Relaxed surfaces of La4Cu2Si2Ga2FBr (R3m)

Miller indices refer to the conventional cell with roughly a = 4.2 Å, c = 53.9 Å. A slab's termination, or an adsorbate's site, needn't be the most stable one. Unless it was free, the lattice is the bulk crystal's, which may come from another functional.

A (0001) slab (1 Br, 2 Cu, 1 F, 2 Ga, 4 La and 2 Si atoms), relaxed in r2SCAN+rVV10 with the first 4 atoms held:
12
Lattice="4.1972 0 0 -2.0986 3.6349 0 0 0 31.1531" pbc="T T F"
La 0 2.423 13.936
Ga 0 0 16.097
Ga 2.099 1.212 16.266
La 0 2.423 18.469
Br 0 0 7.937
La 0 2.423 9.843
Si 2.099 1.212 11.753
Cu 0 0 11.879
Cu 0 0 20.473
Si 2.099 1.212 20.645
La 0 2.423 22.546
F 0 0 23.537

A (10-17) slab (4 Br, 8 Cu, 4 F, 8 Ga, 16 La and 8 Si atoms), relaxed in r2SCAN+rVV10 with the first 23 atoms held:
48
Lattice="4.1972 0 0 -2.0986 19.8699 0 0 0 30.0129" pbc="T T F"
Cu 2.099 19.615 12.331
La 2.099 2.183 12.521
Cu 0 10.232 12.741
La 2.099 12.676 12.927
Ga 0 15.3 13.028
Ga 2.099 15.665 14.196
La 0 18.327 14.279
F 2.099 3.89 14.394
Br 0 6.628 14.442
Si 0 0.894 14.469
La 2.099 8.987 14.668
Si 0 11.212 14.958
Cu 2.099 1.296 15.619
La 0 3.734 15.808
Cu 2.099 11.783 16.028
La 0 14.227 16.214
Ga 2.099 16.852 16.315
Ga 0 17.216 17.483
La 0 0.008 17.566
F 0 5.442 17.681
Br 2.099 8.18 17.729
Si 2.099 2.445 17.756
La 0 10.538 17.956
Br 0 3.708 7.751
La 2.099 5.983 8.113
F 2.099 1.021 8.242
Si 0 7.983 8.543
La 0 0.818 9.295
Cu 2.099 8.629 9.496
La 0 11.038 9.554
Ga 2.099 13.345 9.798
Ga 0 14.136 10.808
F 0 2.406 11.043
Br 2.099 5.083 11.083
La 2.099 16.712 11.058
Si 0 19.173 11.183
La 0 7.452 11.465
Si 2.099 9.732 11.655
Si 2.099 12.75 18.279
Cu 0 2.743 18.949
Cu 0 13.494 18.917
La 2.099 5.189 18.975
La 2.099 15.805 19.471
Ga 0 18.311 19.708
Ga 2.099 19.151 20.659
La 2.099 1.528 20.946
Si 0 4.002 20.995
Cu 2.099 4.368 21.812

A (01-12) slab (3 Br, 6 Cu, 3 F, 6 Ga, 12 La and 6 Si atoms), relaxed in r2SCAN+rVV10 with the first 17 atoms held:
36
Lattice="4.1972 0 0 0 18.1314 0 0 0 28.5085" pbc="T T F"
La 0 17.169 11.973
Si 2.099 10.344 12.275
La 0 3.121 12.524
Ga 2.099 14.824 12.879
Br 0 6.292 12.951
Si 2.099 0.979 13.457
Cu 0 10.241 13.484
Ga 0 14.495 14.058
La 2.099 8.148 14.424
Cu 0 0.692 14.641
F 0 3.534 15.025
La 2.099 12.191 14.969
La 2.099 16.683 15.575
Si 0 9.858 15.877
La 2.099 2.635 16.126
Ga 0 14.338 16.482
Br 2.099 5.806 16.554
F 0 4.468 8.28
La 2.099 17.614 8.472
La 2.099 3.737 9.085
Ga 0 15.513 9.172
Br 2.099 6.963 9.397
Si 0 1.445 9.837
Ga 2.099 15.131 10.412
Cu 2.099 1.175 11.043
La 0 8.626 10.961
F 2.099 4.116 11.419
La 0 12.762 11.473
Si 0 0.564 17.037
Cu 2.099 9.887 17.079
Ga 2.099 13.812 17.665
Cu 2.099 0.324 17.928
La 0 7.729 17.994
La 0 11.788 18.62
Si 2.099 9.399 19.43
Cu 0 9.394 20.345

A (01-15) slab (3 Br, 6 Cu, 3 F, 6 Ga, 12 La and 6 Si atoms), relaxed in r2SCAN+rVV10 with the first 18 atoms held:
36
Lattice="4.1972 0 0 2.0986 18.9625 0 0 0 29.1791" pbc="T T F"
La 2.099 0.429 12.175
Ga 4.197 12.466 12.397
Si 2.099 17.112 12.685
La 2.099 10.031 12.855
Br 2.099 3.461 13.197
Si 4.197 7.568 13.303
Cu 4.197 16.605 13.792
La 2.099 14.326 14.303
Cu 2.099 7.237 14.47
F 2.099 0.36 14.709
Ga 4.197 11.852 14.747
La 4.197 5.004 14.996
La 2.099 18.23 15.619
Ga 2.099 11.304 15.841
Si 4.197 15.95 16.129
La 4.197 8.869 16.299
Br 4.197 2.3 16.642
Si 2.099 6.407 16.748
F 2.099 2.489 8.258
La 4.197 1.567 8.917
Si 4.197 18.275 9.404
Br 4.197 4.776 9.845
Cu 2.099 17.772 10.366
La 4.197 15.525 10.797
F 4.197 1.623 11.336
Ga 2.099 13.193 11.327
La 2.099 6.089 11.668
Cu 2.099 15.402 16.934
La 4.197 13.108 17.645
Cu 4.197 6.195 17.932
Ga 2.099 10.678 18.242
La 2.099 3.903 18.41
Ga 4.197 9.941 19.275
La 2.099 7.74 19.809
Si 4.197 5.256 20.147
Cu 2.099 5.07 21.041

A (21-31) slab (8 Br, 16 Cu, 8 F, 16 Ga, 32 La and 16 Si atoms), relaxed in r2SCAN+rVV10 with the first 37 atoms held:
96
Lattice="11.1049 0 0 2.3796 17.9746 0 0 0 27.1989" pbc="T T F"
La 5.552 13.522 11.542
La 5.552 9.444 11.646
Si 5.552 2.213 11.83
Ga 7.932 15.864 11.94
Si 7.932 11.344 12.055
F 7.932 4.965 12.218
Cu 7.932 2.098 12.291
Ga 10.312 15.706 12.402
Cu 10.312 11.416 12.512
Br 10.312 7.432 12.613
La 10.312 4.233 12.695
La 10.312 0.114 12.8
La 12.691 13.557 12.915
La 1.586 9.479 13.019
Si 1.586 2.248 13.204
Ga 3.966 15.899 13.314
Si 3.966 11.379 13.429
F 3.966 5 13.591
Cu 3.966 2.133 13.665
Ga 6.346 15.741 13.776
Cu 6.346 11.451 13.885
Br 6.346 7.467 13.987
La 6.346 4.268 14.068
La 6.346 0.149 14.173
La 8.725 13.592 14.289
La 8.725 9.514 14.393
Si 8.725 2.283 14.577
Ga 11.105 15.934 14.687
Si 11.105 11.414 14.802
Cu 11.105 2.168 15.038
F 11.105 5.035 14.965
Ga 2.38 15.776 15.149
Cu 2.38 11.486 15.259
La 2.38 4.303 15.442
Br 2.38 7.502 15.36
La 2.38 0.184 15.547
La 4.759 13.627 15.662
Ga 11.499 15.725 7.918
Ga 9.147 15.68 8.125
F 8.766 4.8 8.429
Br 11.193 7.437 8.414
La 2.488 17.965 8.714
La 11.01 4.206 8.857
La 2.478 13.546 8.85
La 2.364 9.514 8.97
Ga 4.763 15.695 9.037
Si 2.198 2.281 9.1
Si 4.63 11.225 9.335
Ga 7.134 15.683 9.553
Cu 4.415 2.062 9.755
Br 7.273 7.464 9.931
Cu 6.88 11.419 9.94
La 7.168 0.081 10.119
La 7.152 4.297 10.052
F 5.014 5.167 10.135
La 9.559 9.422 10.328
La 9.556 13.458 10.265
Si 9.519 2.146 10.467
Ga 11.836 15.76 10.465
Si 11.898 11.336 10.668
F 0.737 5.086 10.9
Cu 0.771 2.05 10.987
Ga 3.192 15.778 10.983
Br 3.1 7.507 11.133
Cu 3.14 11.411 11.194
La 3.158 4.289 11.315
La 3.157 0.045 11.425
La 4.779 9.514 15.83
Si 4.838 2.259 15.937
Si 7.207 11.514 16.145
Ga 7.15 15.903 16.088
F 7.118 5.162 16.268
Cu 7.169 2.114 16.351
Cu 9.551 11.62 16.579
La 9.49 4.302 16.685
Ga 9.585 15.928 16.698
Br 9.463 7.607 16.925
La 9.53 0.165 16.994
La 11.888 9.626 17.145
La 11.915 13.742 17.078
F 3.613 5.263 17.217
Si 0.762 2.4 17.323
Cu 3.065 2.209 17.517
Si 3.19 11.419 17.522
Ga 3.263 15.952 17.466
Cu 5.492 11.727 17.768
La 5.624 4.425 17.953
Ga 5.609 15.84 18.119
La 5.561 0.227 18.221
Br 5.758 7.604 18.285
La 8.015 13.773 18.334
La 7.894 9.86 18.509
Si 7.751 2.351 18.636
Cu 10.06 2.438 18.788
Si 10.192 11.579 18.885
Cu 12.516 11.635 19.018

A (11-26) slab (5 Br, 10 Cu, 5 F, 10 Ga, 20 La and 10 Si atoms), relaxed in r2SCAN+rVV10 with the first 26 atoms held:
60
Lattice="7.2698 0 0 2.4233 18.4524 0 0 0 27.3431" pbc="T T F"
Ga 3.635 14.72 11.746
Ga 8.481 14.885 11.785
Br 7.27 6.182 11.907
La 6.058 17.029 12.286
La 2.423 8.165 12.37
Cu 1.212 0.521 12.74
Si 6.058 0.644 12.769
Si 4.847 10.005 12.8
Cu 7.27 10.063 12.814
La 3.635 2.589 13.223
La 2.423 12.138 13.298
F 1.212 3.314 13.392
Ga 7.27 14.242 13.79
Ga 4.847 14.407 13.828
Br 3.635 5.705 13.951
La 2.423 16.552 14.329
La 6.058 7.688 14.414
Cu 4.847 0.043 14.783
Si 2.423 0.167 14.812
Si 8.481 9.528 14.844
Cu 3.635 9.586 14.857
La 7.27 2.112 15.267
La 6.058 11.66 15.342
F 4.847 2.836 15.436
Ga 3.635 13.765 15.834
Ga 8.481 13.93 15.872
Br 7.448 7.32 7.86
La 2.407 9.293 8.334
Si 4.755 10.953 8.762
Cu 7.074 11.264 9.04
La 2.573 13.211 9.189
Ga 7.304 15.064 9.545
Ga 4.866 15.43 9.682
Br 3.563 6.86 9.783
La 6.061 8.654 10.205
La 2.45 17.447 10.192
Si 2.269 1.076 10.716
Si 8.521 10.544 10.785
Cu 3.63 10.611 10.834
Cu 4.588 0.929 10.912
La 6.041 12.651 11.331
La 7.252 3.025 11.366
F 5.123 3.794 11.835
Br 7.405 5.245 15.966
La 6.046 15.996 16.349
La 2.397 7.331 16.432
Cu 7.061 9.323 16.733
Cu 3.642 17.962 16.76
Si 8.526 18.024 16.802
Si 4.75 8.942 16.854
La 3.617 1.645 17.28
La 2.563 11.234 17.42
F 1.226 2.489 17.52
Ga 7.332 13.133 17.996
Ga 4.876 13.396 17.984
La 2.508 15.48 18.419
F 5.42 2.557 18.555
Cu 7.055 17.62 18.604
Si 4.752 17.732 18.864
La 7.222 1.106 19.043

A (11-26) slab (8 Br, 16 Cu, 8 F, 16 Ga, 32 La and 16 Si atoms), relaxed in r2SCAN+rVV10 with the first 28 atoms held:
96
Lattice="7.2698 0 0 2.4233 18.4524 0 0 0 33.4739" pbc="T T F"
Cu 4.847 0.043 14.783
Si 2.423 0.167 14.812
Si 8.481 9.528 14.844
Cu 3.635 9.586 14.857
La 7.27 2.112 15.267
La 6.058 11.66 15.342
F 4.847 2.836 15.436
Ga 3.635 13.765 15.834
Ga 8.481 13.93 15.872
Br 7.27 5.228 15.994
La 6.058 16.075 16.373
La 2.423 7.21 16.458
Cu 3.635 18.018 16.827
Si 4.847 9.05 16.887
Cu 7.27 9.108 16.901
Si 8.481 18.142 16.856
La 3.635 1.634 17.31
La 2.423 11.183 17.386
F 1.212 2.359 17.479
Ga 7.27 13.288 17.877
Ga 4.847 13.452 17.916
Br 3.635 4.75 18.038
La 2.423 15.597 18.417
La 6.058 6.733 18.501
Si 1.212 8.573 18.931
Cu 3.635 8.631 18.945
Cu 7.27 17.541 18.871
Si 4.847 17.664 18.899
Br 7.427 7.404 7.779
La 2.396 9.343 8.29
Si 4.732 11.012 8.742
Cu 7.047 11.292 9.002
La 2.564 13.281 9.162
Ga 7.335 15.173 9.45
Ga 4.886 15.411 9.608
Br 3.557 6.9 9.716
La 6.046 8.704 10.147
La 2.514 17.454 10.167
Si 8.515 10.6 10.735
Si 2.352 1.191 10.819
Cu 3.63 10.641 10.817
Cu 4.651 1.055 11.002
La 6.046 12.683 11.311
La 7.354 3.02 11.48
Ga 3.661 14.834 11.715
Ga 8.461 14.825 11.69
Br 7.284 6.249 11.776
La 2.417 8.236 12.313
La 6.06 16.99 12.269
Si 6.136 0.431 12.697
Cu 1.225 0.452 12.787
Si 4.861 10.015 12.788
Cu 7.268 10.118 12.79
F 5.876 3.642 13.154
La 3.669 2.628 13.325
La 2.436 12.18 13.266
F 1.325 3.389 13.519
Ga 7.29 14.312 13.796
Ga 4.852 14.37 13.826
Br 3.569 5.801 13.883
La 2.443 16.509 14.307
La 6.06 7.683 14.375
La 7.273 1.16 19.338
F 4.85 1.895 19.51
La 6.065 10.723 19.467
Ga 3.651 12.897 19.949
Ga 8.487 12.908 19.934
Br 7.19 4.307 20.245
La 6.078 15.067 20.447
La 2.402 6.218 20.608
Cu 7.253 8.2 20.946
Cu 3.63 17.013 20.899
Si 8.479 17.194 20.913
Si 4.872 8.161 20.976
La 3.619 0.747 21.338
La 2.407 10.281 21.445
F 1.219 1.459 21.531
Ga 7.295 12.42 22.033
Ga 4.82 12.396 22.055
Br 3.76 3.839 22.154
La 2.413 14.577 22.488
La 5.996 5.983 22.609
Cu 3.407 7.92 22.831
Cu 7.275 16.539 22.858
Si 4.894 16.584 22.91
Si 1.096 7.591 22.965
La 7.252 0.231 23.365
F 4.869 1.083 23.6
La 6.192 9.863 23.599
Ga 3.704 11.76 24.233
Ga 8.514 11.941 24.173
F 1.809 1.161 24.597
La 6.156 14.061 24.559
Cu 3.419 16.226 24.72
Si 8.389 16.342 24.972
La 6.023 18.164 25.123

A (0 1 -1 11) slab (4 Br, 8 Cu, 4 F, 8 Ga, 16 La and 8 Si atoms), relaxed in r2SCAN+rVV10 with the first 21 atoms held:
48
Lattice="4.1972 0 0 2.0986 22.3721 0 0 0 26.8345" pbc="T T F"
La 4.197 14.861 11.269
Ga 4.197 6.896 11.395
Si 2.099 1.099 11.622
La 2.099 9.387 11.734
La 4.197 3.58 11.953
Cu 4.197 11.712 11.95
Ga 2.099 6.038 12.268
La 4.197 20.51 12.442
Cu 4.197 0.425 12.63
Br 4.197 17.431 13.176
F 4.197 14.015 13.659
Si 4.197 10.37 13.972
La 2.099 12.696 14.189
Ga 2.099 4.73 14.315
Si 2.099 21.306 14.541
La 4.197 7.221 14.654
La 2.099 1.415 14.873
Cu 2.099 9.546 14.87
Ga 4.197 3.873 15.187
La 2.099 18.345 15.362
Cu 4.197 20.632 15.55
F 4.197 17.991 8.065
Si 4.197 14.629 8.294
La 2.099 16.876 8.45
Ga 2.099 9.268 8.512
La 4.197 11.592 8.721
Si 4.197 3.55 8.937
La 2.099 5.758 8.971
Cu 2.099 13.842 9.052
Ga 4.197 8.316 9.36
La 4.197 0.553 9.554
Cu 2.099 2.723 9.716
Br 2.099 19.788 10.131
F 2.099 16.266 10.791
Si 2.099 12.471 11.035
Br 2.099 15.291 16.035
F 2.099 11.897 16.533
Si 2.099 8.244 16.929
La 4.197 10.689 17.054
Ga 4.197 2.537 17.309
Si 4.197 19.145 17.446
La 2.099 5.016 17.466
Cu 4.197 7.541 17.51
La 2.099 21.524 17.864
Ga 2.099 1.444 18.004
Cu 2.099 18.29 18.208
La 4.197 16.156 18.255
Br 4.197 13.202 18.903

A (2 0 -2 11) slab (6 Br, 12 Cu, 6 F, 12 Ga, 24 La and 12 Si atoms), relaxed in r2SCAN+rVV10 with the first 34 atoms held:
72
Lattice="4.1972 0 0 -2.0986 38.3294 0 0 0 28.5657" pbc="T T F"
Ga 2.099 34.429 12.04
La 2.099 13.027 12.224
Cu 2.099 19.992 12.225
Si 0 29.928 12.417
La 0 37.074 12.352
Ga 0 15.634 12.549
La 0 22.404 12.623
Si 0 1.156 12.749
F 2.099 4.148 12.932
Br 0 6.872 13.214
Cu 2.099 30.405 13.533
La 2.099 9.202 13.642
Ga 2.099 15.896 13.744
Cu 2.099 1.459 13.93
La 0 32.824 13.928
Si 0 11.395 14.121
La 0 18.541 14.056
La 0 3.872 14.327
Ga 2.099 35.43 14.253
Si 2.099 20.953 14.454
F 0 23.945 14.636
Br 2.099 26.669 14.918
Cu 2.099 11.872 15.237
La 0 28.999 15.346
Ga 0 35.693 15.448
La 0 14.291 15.632
Cu 0 21.256 15.634
La 0 0.009 15.76
Si 2.099 31.192 15.825
Ga 2.099 16.898 15.958
La 2.099 23.668 16.031
Si 2.099 2.42 16.158
F 0 5.412 16.34
Br 2.099 8.136 16.622
Br 2.099 24.363 7.971
F 0 21.659 8.253
La 0 26.598 8.529
Si 2.099 28.546 9.149
Ga 2.099 14.722 9.237
La 2.099 21.386 9.288
Br 2.099 5.763 9.765
F 0 3.052 9.94
La 0 8.025 10.242
Cu 0 29.086 10.154
Ga 0 14.47 10.314
La 2.099 31.492 10.481
La 2.099 17.372 10.749
Si 2.099 9.958 10.833
Ga 0 33.804 10.877
La 2.099 2.791 10.988
Si 0 19.715 11.042
F 2.099 22.792 11.178
Br 0 25.407 11.407
Cu 0 10.582 11.819
La 2.099 27.722 11.996
Cu 0 31.843 16.551
La 0 10.515 17.05
La 2.099 34.114 17.248
Ga 0 17.328 17.293
Cu 0 2.622 17.363
La 2.099 19.776 17.433
La 2.099 5.057 17.608
Si 2.099 12.629 17.55
Ga 0 36.631 17.742
Si 0 22.225 17.835
Cu 0 13.351 18.271
Cu 2.099 22.449 18.699
La 2.099 15.493 18.792
Ga 2.099 37.338 18.791
La 2.099 1.236 19.251
Si 0 3.69 19.518
Cu 2.099 3.987 20.361

A (21-31) slab (8 Br, 16 Cu, 8 F, 16 Ga, 32 La and 16 Si atoms), relaxed in r2SCAN+rVV10 with the first 38 atoms held:
96
Lattice="11.1049 0 0 2.3796 17.9746 0 0 0 27.3246" pbc="T T F"
Si 5.552 2.213 11.552
Ga 7.932 15.864 11.663
Si 7.932 11.344 11.778
F 7.932 4.965 11.94
Cu 7.932 2.098 12.013
Ga 10.312 15.706 12.125
Cu 10.312 11.416 12.234
Br 10.312 7.432 12.336
La 10.312 4.233 12.417
La 10.312 0.114 12.522
La 12.691 13.557 12.638
La 1.586 9.479 12.741
Si 1.586 2.248 12.926
Ga 3.966 15.899 13.036
Si 3.966 11.379 13.151
F 3.966 5 13.314
Cu 3.966 2.133 13.387
Ga 6.346 15.741 13.498
Cu 6.346 11.451 13.607
Br 6.346 7.467 13.709
La 6.346 4.268 13.79
La 6.346 0.149 13.895
La 8.725 13.592 14.011
La 8.725 9.514 14.115
Si 8.725 2.283 14.299
Ga 11.105 15.934 14.409
Si 11.105 11.414 14.525
F 11.105 5.035 14.687
Cu 11.105 2.168 14.76
Ga 2.38 15.776 14.871
Cu 2.38 11.486 14.981
Br 2.38 7.502 15.082
La 2.38 4.303 15.164
La 2.38 0.184 15.269
La 4.759 13.627 15.384
La 4.759 9.549 15.488
Si 4.759 2.318 15.673
Ga 7.139 15.969 15.783
F 8.76 4.791 8.135
Br 11.214 7.497 8.088
La 0.127 0.055 8.509
La 11.001 4.241 8.593
La 2.332 9.731 8.602
Si 2.207 2.329 8.837
Ga 4.93 15.987 8.986
Si 4.672 11.229 9.126
Ga 7.254 15.263 9.262
Cu 4.425 2.121 9.476
Br 7.306 7.449 9.593
Cu 6.892 11.625 9.711
La 7.152 4.268 9.774
La 9.411 17.965 9.817
La 9.662 13.543 9.949
F 5.064 5.234 10.028
La 9.545 9.429 10.023
Ga 11.79 16.033 10.101
Si 9.493 2.129 10.174
Si 11.847 11.224 10.467
F 0.73 5.113 10.633
Cu 0.761 2.053 10.715
Br 3.045 7.58 10.72
Ga 3.102 15.89 10.696
Cu 3.104 11.406 10.904
La 3.141 4.338 11.055
La 3.177 0.083 11.189
La 5.563 9.402 11.272
La 5.419 13.564 11.27
Si 7.149 11.458 15.851
F 7.114 5.185 15.973
Cu 7.125 2.153 16.054
Cu 9.487 11.545 16.297
Ga 9.534 15.91 16.307
La 9.486 4.319 16.405
La 11.839 13.668 16.551
La 9.572 0.16 16.74
Br 9.51 7.62 16.661
F 3.588 5.29 16.953
La 11.925 9.675 16.966
Si 0.751 2.413 17.061
Ga 3.206 15.85 17.238
Cu 3.032 2.238 17.263
Si 3.225 11.538 17.297
Cu 5.572 11.843 17.612
La 5.609 4.464 17.664
Ga 5.649 15.688 17.789
Br 5.725 7.644 17.974
La 5.553 0.233 18.062
La 8.08 13.779 18.232
Si 7.724 2.38 18.323
La 7.809 9.925 18.28
Cu 10.033 2.464 18.511
Si 10.216 11.48 18.569
Cu 12.483 12.109 18.718
Ga 10.213 16.175 18.71
Ga 12.502 15.253 19.007
La 4.005 13.677 19.356

A (21-34) slab (8 Br, 16 Cu, 8 F, 16 Ga, 32 La and 16 Si atoms), relaxed in r2SCAN+rVV10 with the first 36 atoms held:
96
Lattice="11.1049 0 0 -1.5864 18.0619 0 0 0 26.8652" pbc="T T F"
La 7.139 0.148 11.503
Si 9.518 2.307 11.743
Cu 3.173 11.535 11.723
F 0.793 5.081 11.92
La 5.552 13.701 11.962
Br 3.173 7.57 12.127
Cu 0.793 2.227 12.211
Ga 7.932 16.066 12.181
La 5.552 9.642 12.376
La 3.173 4.387 12.451
Si 7.932 11.568 12.64
Ga -0.793 15.944 12.654
La 3.173 0.288 12.869
Si 5.552 2.446 13.11
Cu -0.793 11.674 13.09
F 7.932 5.22 13.287
La 1.586 13.84 13.329
Br 10.312 7.71 13.494
Ga 3.966 16.205 13.548
Cu 7.932 2.367 13.578
La 1.586 9.782 13.743
La 10.312 4.526 13.818
Si 3.966 11.708 14.007
Ga 6.346 16.083 14.021
La 10.312 0.427 14.236
Si 1.586 2.585 14.476
Cu 6.346 11.813 14.456
F 3.966 5.359 14.654
La 8.725 13.979 14.696
Cu 3.966 2.506 14.945
Br 6.346 7.849 14.86
Ga 0 16.344 14.915
La 8.725 9.921 15.11
La 6.346 4.665 15.185
Si 0 11.847 15.374
Ga 2.38 16.222 15.388
Br 4.086 7.312 7.886
F 1.632 4.634 8.152
La 6.292 9.575 8.235
Ga 0.38 15.62 8.198
Ga 9.113 15.659 8.353
La 3.877 4.103 8.626
Si 8.66 11.068 8.656
La 2.498 17.923 8.801
Si 6.16 2.188 9.015
Cu -0.211 11.344 9.212
La 2.429 13.479 9.248
Ga 4.753 15.561 9.297
Br 0.176 7.366 9.44
Cu 8.384 1.99 9.676
La 2.424 9.385 9.651
La 0.018 4.233 9.811
Ga 7.11 15.938 9.781
F 9.003 5.153 9.873
Si 4.709 11.227 9.972
La 0.05 0.054 10.211
Si 2.39 2.149 10.384
Cu 7.079 11.416 10.401
Br 7.01 7.575 10.514
F 4.702 5.119 10.6
La 9.458 13.519 10.617
Ga 0.731 15.844 10.723
Cu 4.74 2.088 10.912
La 9.515 9.416 10.952
La 7.127 4.358 11.064
Ga 3.194 15.928 11.217
Si 0.846 11.456 11.293
La 6.356 0.518 15.593
Si 8.799 2.667 15.83
Cu 2.353 11.982 15.767
F -0.017 5.583 15.944
La 4.755 14.163 15.955
Cu 0.026 2.552 16.254
Ga 7.16 16.449 16.315
La 2.353 4.761 16.427
Br 2.362 8.073 16.426
La 4.766 10.146 16.536
Si 7.198 12.06 16.759
F 7.556 5.747 16.904
Ga 9.597 16.446 16.94
La 2.373 0.647 17.051
Cu 9.532 12.345 17.085
Si 4.724 2.874 17.207
Cu 7.024 2.729 17.4
La 0.898 14.346 17.493
La 9.585 4.979 17.673
Br 9.688 8.187 17.721
Ga 3.222 16.646 17.731
La 0.667 10.487 17.894
Si 3.064 12.079 18.037
Cu 5.352 12.55 18.167
La 9.5 0.801 18.251
Ga 5.586 16.313 18.324
Si 0.595 2.948 18.518
La 7.951 14.382 18.616
Cu 2.908 3.05 18.658
